Relaxed surfaces of AgLaTa2O7 (P4122)

Miller indices refer to the conventional cell with roughly a = 7.5 Å, c = 10.6 Å. A slab's termination, or an adsorbate's site, needn't be the most stable one. Unless it was free, the lattice is the bulk crystal's, which may come from another functional.

A (100) slab (8 Ag, 8 La, 56 O and 16 Ta atoms), relaxed in r2SCAN:
88
Lattice="7.4533 0 0 0 10.6231 0 0 0 31.552" pbc="T T F"
O 6.86 0.777 7.557
O 3.945 1.168 8.093
La 1.597 10.599 8.415
Ta 5.422 0.079 8.466
O 4.069 9.179 8.634
O 6.916 9.162 8.781
O 1.771 8.437 9.834
O 1.715 1.198 10.134
Ag 0.072 2.729 10.133
O 5.462 7.339 10.108
O 5.553 0.646 10.244
La 3.857 2.741 10.215
O 2.19 4.492 10.167
Ta 7.25 8.074 10.305
Ta 3.71 8.152 10.259
O 5.672 3.783 10.379
O 0.453 6.474 11.179
O 3.159 6.772 11.523
O 4.113 9.348 11.59
O 6.9 9.29 11.632
Ta 1.854 5.267 11.767
Ag 5.669 5.321 11.976
Ag 1.759 0.062 12.088
Ta 5.613 0.162 12.219
O 4.218 1.456 12.507
O 6.989 1.347 12.61
O 0.548 3.989 12.559
O 3.25 3.965 12.558
Ag 0.002 7.949 13.833
La 3.702 7.953 13.802
Ta 0.042 2.779 13.917
O 2.001 5.997 13.856
O 5.607 6.658 13.858
O 1.826 9.317 13.884
O 5.399 10.005 13.929
Ta 3.715 2.779 13.95
O 1.872 2.041 14.101
O 5.611 3.331 14.097
O 6.984 1.301 15.3
O 0.473 4.098 15.306
O 4.094 1.389 15.442
O 3.373 4.046 15.41
Ta 1.894 5.447 15.662
La 1.721 0.05 15.766
La 5.732 5.361 15.786
Ta 5.56 0.135 15.89
O 3.359 6.701 16.11
O 4.08 9.358 16.142
O 6.98 9.409 16.246
O 0.47 6.613 16.253
O 5.581 7.353 17.451
O 1.842 8.642 17.455
O 2.055 4.693 17.623
Ta 3.738 8.09 17.602
Ta 7.411 8.091 17.635
O 5.452 0.686 17.696
O 1.846 1.346 17.694
La 3.752 2.641 17.75
Ag 7.451 2.638 17.719
O 5.628 4.005 17.668
O 0.464 6.659 18.942
O 3.235 6.767 19.045
O 4.203 9.277 18.994
O 6.905 9.301 18.993
Ta 1.841 5.474 19.333
Ag 5.694 5.373 19.464
Ag 1.784 0.01 19.576
Ta 5.599 10.578 19.785
O 0.553 3.978 19.92
O 4.294 1.461 20.029
O 3.34 4.036 19.962
O 7 1.162 20.373
Ta 0.203 2.762 21.247
O 1.782 9.095 21.173
Ta 3.744 2.841 21.293
O 1.901 5.958 21.308
La 3.597 8.052 21.337
O 1.991 2.027 21.444
O 5.738 6.509 21.418
Ag 7.381 8.041 21.419
O 5.264 9.804 21.385
O 5.682 3.125 21.718
O 0.537 3.85 22.771
O 3.384 3.868 22.918
La 5.856 5.288 23.137
Ta 2.031 5.391 23.086
O 3.509 6.48 23.459
O 0.593 6.089 23.995

A (210) slab (16 Ag, 16 La, 112 O and 32 Ta atoms), relaxed in r2SCAN:
176
Lattice="10.6231 0 0 0 16.6661 0 0 0 30.7098" pbc="T T F"
O 2.155 15.073 7.559
O 9.588 15.551 7.861
O 5.8 8.772 8.001
O 5.916 15.673 7.988
La 0.463 0.273 8.223
Ag 6.085 10.806 8.412
La 8.042 14.256 8.631
O 9.447 2.001 8.782
Ta 2.707 14.188 9.019
O 3.081 12.338 9.231
O 6.715 1.385 9.306
O 3.644 9.63 9.361
O 6.601 12.556 9.434
O 9.764 12.696 9.406
Ta 5.617 16.531 9.542
Ta 5.218 8.219 9.64
O 6.29 6.726 9.922
O 4.077 15.091 9.927
O 1.703 0.407 10.137
Ta 8.322 2.154 10.194
Ag 8.123 10.876 10.196
O 1.341 14.377 10.24
O 9.301 6.091 10.264
O 3.68 7.262 10.435
Ta 2.784 10.771 10.492
O 6.742 15.439 10.539
Ag 6.233 4.763 10.862
O 9.201 14.739 10.947
Ag 1.618 2.237 10.974
Ta 10.467 13.22 11
O 4.603 0.747 11.115
O 9.356 3.513 11.107
O 1.245 6.412 11.14
O 1.133 11.727 11.126
O 8.812 0.689 11.181
O 5.93 9.131 11.176
Ta 10.379 5.197 11.383
O 1.948 9.263 11.402
O 9.063 9.342 11.365
La 5.465 13.209 11.365
O 6.647 2.711 11.559
La 7.896 7.46 11.678
O 4.102 11.123 11.748
Ta 2.592 7.451 11.927
O 1.36 3.963 12.097
La 2.575 15.914 12.058
Ta 8.057 15.761 12.162
O 9.358 12.264 12.302
Ta 5.35 1.774 12.575
O 3.99 3.14 12.583
O 6.598 11.466 12.706
La 10.6 10.052 12.783
O 7.3 14.091 12.81
O 3.906 14.179 12.757
O 0.624 14.306 12.773
O 6.706 0.271 12.935
O 9.78 5.987 12.939
Ag 10.447 1.828 12.981
O 6.762 5.848 12.963
O 3.319 5.917 12.968
Ta 5.379 9.902 12.985
O 3.983 8.527 13.121
Ta 2.675 4.195 13.569
O 1.308 7.839 13.589
O 9.234 16.058 13.592
O 3.882 0.691 13.746
Ag 7.965 4.143 13.658
Ag 2.609 12.531 13.726
Ta 8.027 12.429 13.764
O 6.652 8.824 13.883
O 1.362 16.478 14.248
O 9.329 8.201 14.32
O 5.963 2.365 14.451
La 5.338 6.508 14.534
O 8.612 10.757 14.495
Ta 0.074 14.907 14.482
Ag 5.257 14.967 14.474
O 1.975 2.592 14.581
O 9.167 2.558 14.611
O 1.223 5.192 14.602
O 4.677 10.713 14.577
O 1.279 10.912 14.564
Ta 0.046 6.76 14.664
O 9.306 13.563 14.697
O 4.075 4.321 14.995
Ta 2.713 0.905 15.225
O 6.674 12.662 15.158
La 7.92 0.763 15.321
La 2.608 9.237 15.389
Ta 8.025 9.095 15.485
O 1.362 14.004 15.552
O 9.387 5.679 15.715
Ta 5.358 3.24 16.046
O 3.995 13.103 16.013
O 6.535 4.808 16.108
O 3.856 7.442 16.099
O 7.287 7.408 16.128
O 6.59 15.754 16.146
O 9.989 15.953 16.133
La 0.027 3.492 16.176
Ag 10.568 11.699 16.236
Ta 5.386 11.759 16.227
O 3.3 15.908 16.215
O 0.651 7.634 16.258
O 4.018 1.799 16.39
O 6.674 10.188 16.462
O 1.341 1.176 16.827
Ta 2.716 14.237 16.946
O 9.193 9.308 16.964
Ag 7.921 14.135 16.984
O 6.62 2.161 17.121
Ta 7.987 5.804 17.14
Ag 2.654 5.856 17.052
O 3.922 10.608 17.118
O 9.294 1.473 17.589
Ta 0.067 0.097 17.725
O 8.631 4.082 17.741
O 1.45 4.152 17.747
Ag 5.135 8.172 17.729
O 4.469 4.012 17.771
O 1.394 9.729 17.775
O 5.935 12.359 17.937
O 1.989 12.575 17.9
La 5.288 16.614 17.927
O 9.217 12.487 17.953
O 1.287 15.2 18.004
O 9.302 6.86 18.127
Ta 0.039 8.225 18.134
O 4.046 14.402 18.408
Ta 2.745 10.904 18.548
O 6.672 6.037 18.613
La 7.887 10.752 18.651
Ta 7.904 2.548 18.783
La 2.585 2.539 19.031
O 9.413 15.543 18.961
O 1.335 7.289 19.15
O 3.751 0.657 19.345
O 7.259 0.736 19.308
Ta 5.067 4.802 19.327
La 0.154 13.456 19.345
O 0.619 0.868 19.534
O 3.501 9.311 19.529
O 6.556 3.588 19.57
O 4.045 6.486 19.602
O 9.915 9.253 19.595
O 6.445 14.939 19.584
Ag 6.929 7.762 19.736
Ta 5.156 13.446 19.709
Ag 0.922 5.236 19.848
O 3.889 11.927 19.763
O 1.431 11.227 20.171
Ta 8.095 15.894 20.218
O 8.991 2.738 20.275
O 3.989 3.908 20.446
Ta 3.011 7.846 20.516
O 6.652 12.288 20.47
Ag 2.811 15.79 20.514
O 7.014 9.593 20.573
O 0.978 3.274 20.787
O 9.389 11.574 20.783
Ta 10.529 1.78 21.069
Ta 0.306 10.135 21.168
O 8.956 0.37 21.349
O 4.452 13.97 21.303
O 1.29 14.11 21.276
O 1.403 8.614 21.404
O 8.393 14.327 21.479
Ta 8.019 12.477 21.691
O 4.135 7.999 21.928
La 2.731 12.41 22.079
Ag 0.773 15.86 22.298
La 5.775 9.727 22.487
O 0.488 1.228 22.709
O 0.604 10.993 22.722
O 4.276 11.115 22.849
O 7.466 11.593 23.151

A (101) slab (8 Ag, 8 La, 56 O and 16 Ta atoms), relaxed in r2SCAN with the first 34 atoms held:
88
Lattice="7.4533 0 0 0 12.977 0 0 0 27.9439" pbc="T T F"
O 1.854 9.171 11.799
Ta 1.836 0.067 12.031
Ag 5.658 0.067 12.031
Ta 3.727 3.33 12.005
La 1.722 6.556 12.031
Ta 5.558 6.556 12.031
Ta 0 9.816 12.009
Ta 0 3.296 12.053
Ta 3.727 9.782 12.057
O 1.854 3.941 12.263
O 6.973 7.87 12.339
O 0.509 1.447 12.377
O 3.224 1.492 12.444
O 4.089 7.851 12.497
O 5.599 10.232 12.544
O 4.229 3.542 13.883
O 6.945 3.621 13.902
O 5.419 6.011 13.936
O 2.035 12.51 13.921
O 3.365 10.025 14.023
O 0.48 10.168 13.951
O 5.616 0.099 14.297
O 1.837 6.558 14.34
Ag 0 1.21 15.026
La 3.727 1.252 14.966
Ag 1.795 4.415 15.082
Ta 5.617 4.415 15.082
Ag 0 7.621 15.137
Ta 1.895 10.904 15.082
La 5.731 10.904 15.082
La 3.727 7.579 15.197
O 1.837 2.273 15.823
O 5.616 8.732 15.866
O 3.365 11.783 16.141
O 5.39 8.746 7.532
O 2.521 3.309 7.747
O 0.386 1.405 8.026
O 1.434 10.631 8.201
O 5.665 4.349 8.383
Ag 7.014 11.741 8.451
Ag 1.535 8.535 8.692
La 3.654 5.149 8.819
Ag 7.45 5.543 8.792
O 5.16 12.874 8.823
La 5.773 2.126 8.998
Ta 1.707 2.223 9
La 3.18 11.623 8.974
Ta 5.587 8.683 9.272
O 1.811 6.545 9.512
O 5.366 6.967 10.01
O 2.133 0.578 10.062
O 3.41 3.012 10.088
O 0.45 3.133 10.066
O 7.049 9.531 10.107
O 4.131 9.585 10.077
O 5.629 2.783 11.496
O 4.078 5.265 11.529
O 3.227 11.6 11.56
O 0.481 11.686 11.638
O 6.97 5.261 11.698
O 5.598 2.727 16.133
O 7.083 5.255 16.148
O 0.485 11.564 16.104
O 4.299 5.197 16.163
O 2.017 9.169 16.164
O 4.078 1.042 17.494
O 3.282 7.317 17.707
O 5.584 11.517 17.668
Ta 5.52 2.277 17.962
Ta 7.446 5.456 17.977
Ta 1.935 8.8 18.012
La 1.773 2.171 18.103
O 1.867 4.761 18.052
O 6.89 0.953 18.175
Ag 5.764 8.713 18.154
O 0.685 7.231 18.28
Ta 3.739 12.003 18.312
O 1.813 12.67 18.312
O 7.024 3.55 18.417
O 0.473 9.944 18.36
Ta 3.717 5.511 18.531
O 5.7 5.902 18.549
Ta 7.402 11.914 18.463
O 3.202 10.064 18.625
O 4.191 3.473 18.653
O 4.173 12.715 19.837
O 3.353 5.9 20.166
O 7.158 11.896 20.161
